Relaxed structures: C2/m CuAl(001) on R-3m RbLaO2(0001)

4 cells of CuAl(001) on 8 of RbLaO2(0001), with [110] along [1-100]; the film is strained by +4.1% and −4.9% in the plane and +0.5% along its normal. The learned potential PET-MAD placed the film on the substrate, for up to three pairs of terminations. DFT then relaxed up to 6 Å on each side of the interface, with the rest of the substrate held and the rest of the film rigid, and the same atoms of each slab alone.

The interface (60 Al, 60 Cu, 24 La, 48 O and 24 Rb atoms), relaxed in r2SCAN+rVV10:
216
Lattice="-5.5835 -3.2237 0 7.4447 -12.8946 0 0 0 51.2" pbc="T T F"
Rb 3.526 -13.009 6.794
Rb 1.665 -9.785 6.794
Rb -0.196 -6.561 6.794
Rb -2.057 -3.338 6.794
O 3.605 -10.812 8.563
O 1.744 -7.588 8.563
O -0.117 -4.365 8.563
O -1.979 -1.141 8.563
O 1.913 -13.938 8.755
O 0.052 -10.715 8.755
O -1.809 -7.491 8.755
O -3.67 -4.267 8.755
La 5.581 -11.818 9.688
La 3.72 -8.594 9.688
La 1.859 -5.37 9.688
La -0.002 -2.147 9.688
La 3.703 -15.052 9.922
La 1.842 -11.828 9.922
La -0.02 -8.604 9.922
La -1.881 -5.38 9.922
O 5.517 -9.71 10.981
O 3.656 -6.487 10.981
O 1.795 -3.263 10.981
O -0.067 -0.039 10.981
O 3.762 -12.87 11.063
O 1.901 -9.647 11.063
O 0.04 -6.423 11.063
O -1.822 -3.199 11.063
Rb 1.861 -13.969 13.035
Rb 0 -10.745 13.035
Rb 3.722 -10.745 13.035
Rb -1.861 -7.522 13.035
Rb 1.861 -7.522 13.035
Rb -3.722 -4.298 13.035
Rb 0 -4.298 13.035
Rb -1.861 -1.075 13.035
O 1.861 -11.82 15.088
O 5.583 -11.82 15.088
O 0 -8.596 15.088
O 3.722 -8.596 15.088
O -1.861 -5.373 15.088
O 1.861 -5.373 15.088
O -3.722 -2.149 15.088
O 0 -2.149 15.088
La 3.722 -12.895 16.28
La 1.861 -9.671 16.28
La 5.584 -9.671 16.28
La 0 -6.447 16.28
La 3.722 -6.447 16.28
La -1.861 -3.224 16.28
La 1.861 -3.224 16.28
La 0 0 16.28
O 1.861 -13.969 17.471
O 0 -10.745 17.471
O 3.722 -10.745 17.471
O -1.861 -7.522 17.471
O 1.861 -7.522 17.471
O -3.722 -4.298 17.471
O 0 -4.298 17.471
O -1.861 -1.075 17.471
Rb 1.861 -11.82 19.525
Rb 5.583 -11.82 19.525
Rb 0 -8.596 19.525
Rb 3.722 -8.596 19.525
Rb -1.861 -5.373 19.525
Rb 1.861 -5.373 19.525
Rb -3.722 -2.149 19.525
Rb 0 -2.149 19.525
O 3.67 -12.926 21.502
O 1.812 -9.709 21.503
O -0.046 -6.485 21.493
O -1.911 -3.255 21.493
O 0.064 -12.862 21.602
O -1.791 -9.645 21.595
O -3.654 -6.415 21.584
O -5.521 -3.187 21.591
La 3.73 -10.747 22.643
La 1.872 -7.527 22.633
La 0.011 -4.3 22.62
La -1.854 -1.073 22.633
La 1.849 -13.982 22.888
La -0.01 -10.758 22.895
La -1.868 -7.534 22.883
La -3.732 -4.31 22.875
O 5.509 -11.872 23.796
O 3.643 -8.646 23.801
O 1.79 -5.418 23.779
O -0.068 -2.198 23.779
O 1.978 -11.757 23.989
O 0.122 -8.537 23.979
O -1.741 -5.316 23.96
O -3.608 -2.088 23.968
Rb 0.204 -6.353 25.747
Rb -1.687 -3.152 25.732
Rb 3.875 -12.814 25.77
Rb 2.034 -9.58 25.786
Al -1.632 -9.502 29.016
Cu 2.304 -14.256 29.09
Al 1.595 -11.977 29.083
Cu 4.63 -8.583 29.082
Cu 1.367 -6.149 29.111
Al 0.695 -3.864 29.051
Cu -1.888 -3.767 29.119
Al -2.595 -1.505 29.137
Al 5.361 -10.856 29.227
Al -4.437 -3.642 29.182
Al 2.14 -8.374 29.336
Al -1.159 -6.01 29.274
Cu 0.506 -10.201 30.244
Cu 6.447 -12.661 30.306
Cu 3.751 -12.626 30.26
Cu 3.191 -10.247 30.291
Cu -2.756 -7.79 30.271
Cu -0.072 -7.821 30.308
Cu -3.331 -5.399 30.324
Cu -0.435 -2.156 30.277
Al 2.253 -14.321 31.595
Al 4.586 -8.687 31.586
Al 1.317 -6.269 31.61
Al -1.945 -3.841 31.616
Al 5.211 -14.032 31.85
Al 1.945 -11.624 31.828
Al -1.32 -9.221 31.811
Al 1.009 -3.575 31.826
Al 4.877 -11.338 32.082
Al 1.61 -8.93 32.1
Al -1.637 -6.509 32.095
Al -4.886 -4.086 32.08
Cu 0.701 -13.025 33.319
Cu 3.028 -7.386 33.32
Cu -0.23 -4.966 33.325
Cu -3.489 -2.546 33.324
Cu 3.413 -13.01 33.359
Cu 0.152 -10.598 33.357
Cu 2.487 -4.956 33.358
Cu -0.767 -2.534 33.362
Al 1.865 -14.747 34.632
Al 4.191 -9.106 34.632
Al 0.934 -6.688 34.632
Al -2.323 -4.27 34.632
Al 5.54 -13.694 34.68
Cu 4.866 -11.4 34.656
Al 2.283 -11.276 34.68
Cu 1.609 -8.982 34.656
Al -0.974 -8.858 34.68
Cu -1.648 -6.564 34.656
Cu -4.905 -4.147 34.656
Al 1.352 -3.217 34.68
Cu 0.727 -12.989 35.936
Cu 3.053 -7.348 35.936
Cu -0.204 -4.93 35.936
Cu -3.461 -2.513 35.936
Cu 3.454 -12.988 36.013
Cu 0.197 -10.571 36.013
Cu 2.523 -4.929 36.013
Cu -0.734 -2.512 36.013
Al 4.842 -11.437 37.254
Al 1.585 -9.019 37.254
Al -1.672 -6.602 37.254
Al -4.929 -4.184 37.254
Al 2.206 -14.383 37.474
Al 4.532 -8.741 37.474
Al 1.275 -6.323 37.474
Al -1.982 -3.906 37.474
Al 5.148 -14.107 37.697
Al 1.891 -11.689 37.697
Al -1.366 -9.272 37.697
Al 0.96 -3.63 37.697
Cu 6.538 -12.553 38.934
Cu 3.281 -10.135 38.934
Cu 0.024 -7.717 38.934
Cu -3.233 -5.3 38.934
Cu 0.426 -13.358 39.013
Cu 2.752 -7.716 39.013
Cu -0.505 -5.299 39.013
Cu -3.762 -2.881 39.013
Cu 5.133 -14.153 40.274
Al 2.547 -14.029 40.321
Al 4.459 -11.859 40.264
Cu 1.876 -11.735 40.274
Al -0.71 -11.611 40.321
Al 1.202 -9.441 40.264
Cu -1.381 -9.318 40.274
Al -2.055 -7.023 40.264
Al 1.616 -5.97 40.321
Cu 0.945 -3.676 40.274
Al -1.641 -3.552 40.321
Al 0.272 -1.382 40.264
Cu 0.451 -13.345 41.565
Cu 6.563 -12.553 41.559
Cu 3.305 -10.136 41.559
Cu 0.049 -7.718 41.559
Cu 2.777 -7.704 41.565
Cu -3.209 -5.3 41.559
Cu -0.48 -5.286 41.565
Cu -3.737 -2.868 41.565
Al 5.07 -14.228 42.87
Al 1.813 -11.81 42.87
Al -1.444 -9.393 42.87
Al 0.882 -3.751 42.87
Al 4.908 -11.393 43.212
Al 1.651 -8.976 43.212
Al -1.606 -6.558 43.212
Al -4.863 -4.14 43.212
Al 2.145 -14.428 43.295
Al 4.471 -8.786 43.295
Al 1.214 -6.369 43.295
Al -2.043 -3.951 43.295
Cu 3.6 -12.912 44.395
Cu 0.343 -10.495 44.395
Cu 2.669 -4.853 44.395
Cu -0.588 -2.435 44.395
Cu 6.29 -12.886 44.455
Cu 3.033 -10.468 44.455
Cu -0.224 -8.05 44.455
Cu -3.481 -5.633 44.455

The strained slab of C2/m CuAl(001) alone (60 Al and 60 Cu atoms), relaxed in r2SCAN+rVV10:
120
Lattice="-5.5835 -3.2237 0 7.4447 -12.8946 0 0 0 28.8" pbc="T T F"
Cu 2.305 -14.252 6.739
Al 1.606 -11.972 6.709
Al -1.651 -9.553 6.709
Cu 4.632 -8.61 6.739
Cu 1.375 -6.192 6.739
Al 0.675 -3.911 6.708
Cu -1.883 -3.775 6.739
Al -2.582 -1.495 6.709
Al 5.362 -10.875 6.865
Al 2.106 -8.457 6.865
Al -1.152 -6.04 6.865
Al -4.41 -3.623 6.864
Cu 6.453 -12.674 7.94
Cu 3.758 -12.641 7.892
Cu 3.196 -10.255 7.94
Cu 0.501 -10.223 7.893
Cu -2.757 -7.806 7.895
Cu -0.061 -7.838 7.94
Cu -3.318 -5.42 7.94
Cu -0.431 -2.165 7.894
Al 2.26 -14.341 9.238
Al 4.587 -8.7 9.238
Al 1.33 -6.282 9.239
Al -1.927 -3.864 9.239
Al 5.213 -14.058 9.464
Al 1.956 -11.64 9.464
Al -1.301 -9.223 9.464
Al 1.025 -3.581 9.464
Al 4.89 -11.358 9.716
Al 1.634 -8.941 9.716
Al -1.623 -6.523 9.716
Al -4.88 -4.105 9.716
Cu 0.715 -13.044 10.951
Cu 3.43 -13.031 10.99
Cu 0.174 -10.614 10.989
Cu 3.042 -7.402 10.951
Cu -0.215 -4.984 10.951
Cu 2.501 -4.972 10.989
Cu -3.473 -2.567 10.951
Cu -0.757 -2.554 10.989
Al 1.883 -14.766 12.258
Al 5.558 -13.713 12.307
Cu 4.885 -11.419 12.282
Al 2.301 -11.295 12.307
Al 4.21 -9.125 12.258
Cu 1.628 -9.001 12.282
Al -0.956 -8.878 12.307
Al 0.953 -6.707 12.258
Cu -1.63 -6.584 12.282
Al -2.304 -4.289 12.258
Cu -4.886 -4.166 12.282
Al 1.371 -3.236 12.307
Cu 0.745 -13.009 13.562
Cu 3.472 -13.008 13.639
Cu 0.215 -10.59 13.639
Cu 3.072 -7.367 13.562
Cu -0.185 -4.95 13.562
Cu 2.542 -4.949 13.639
Cu -3.443 -2.532 13.562
Cu -0.715 -2.531 13.639
Al 4.861 -11.456 14.88
Al 1.604 -9.039 14.88
Al -1.653 -6.621 14.88
Al -4.91 -4.203 14.88
Al 2.224 -14.402 15.1
Al 4.551 -8.76 15.1
Al 1.294 -6.343 15.1
Al -1.964 -3.925 15.1
Al 5.166 -14.126 15.324
Al 1.909 -11.709 15.324
Al -1.348 -9.291 15.324
Al 0.979 -3.65 15.324
Cu 0.444 -13.377 16.639
Cu 6.556 -12.572 16.56
Cu 3.299 -10.154 16.56
Cu 0.042 -7.737 16.56
Cu 2.771 -7.736 16.639
Cu -3.215 -5.319 16.56
Cu -0.487 -5.318 16.639
Cu -3.744 -2.9 16.639
Cu 5.151 -14.172 17.901
Al 2.565 -14.049 17.947
Al 4.478 -11.878 17.89
Cu 1.894 -11.755 17.901
Al -0.692 -11.631 17.947
Al 1.221 -9.46 17.89
Cu -1.363 -9.337 17.901
Al -2.036 -7.042 17.89
Al 1.635 -5.989 17.947
Cu 0.963 -3.696 17.901
Al -1.622 -3.572 17.947
Al 0.29 -1.401 17.89
Cu 0.469 -13.365 19.192
Cu 6.581 -12.573 19.186
Cu 3.324 -10.155 19.186
Cu 0.067 -7.737 19.186
Cu 2.796 -7.723 19.192
Cu -3.19 -5.319 19.186
Cu -0.462 -5.306 19.192
Cu -3.719 -2.888 19.192
Al 5.088 -14.247 20.497
Al 1.831 -11.83 20.497
Al -1.426 -9.412 20.497
Al 0.901 -3.77 20.497
Al 4.927 -11.413 20.838
Al 1.67 -8.995 20.838
Al -1.587 -6.577 20.838
Al -4.844 -4.159 20.838
Al 2.163 -14.447 20.921
Al 4.489 -8.806 20.921
Al 1.232 -6.388 20.921
Al -2.025 -3.97 20.921
Cu 3.619 -12.932 22.021
Cu 0.361 -10.514 22.021
Cu 2.688 -4.873 22.021
Cu -0.569 -2.455 22.021
Cu 6.308 -12.905 22.081
Cu 3.051 -10.488 22.081
Cu -0.206 -8.07 22.081
Cu -3.463 -5.652 22.081
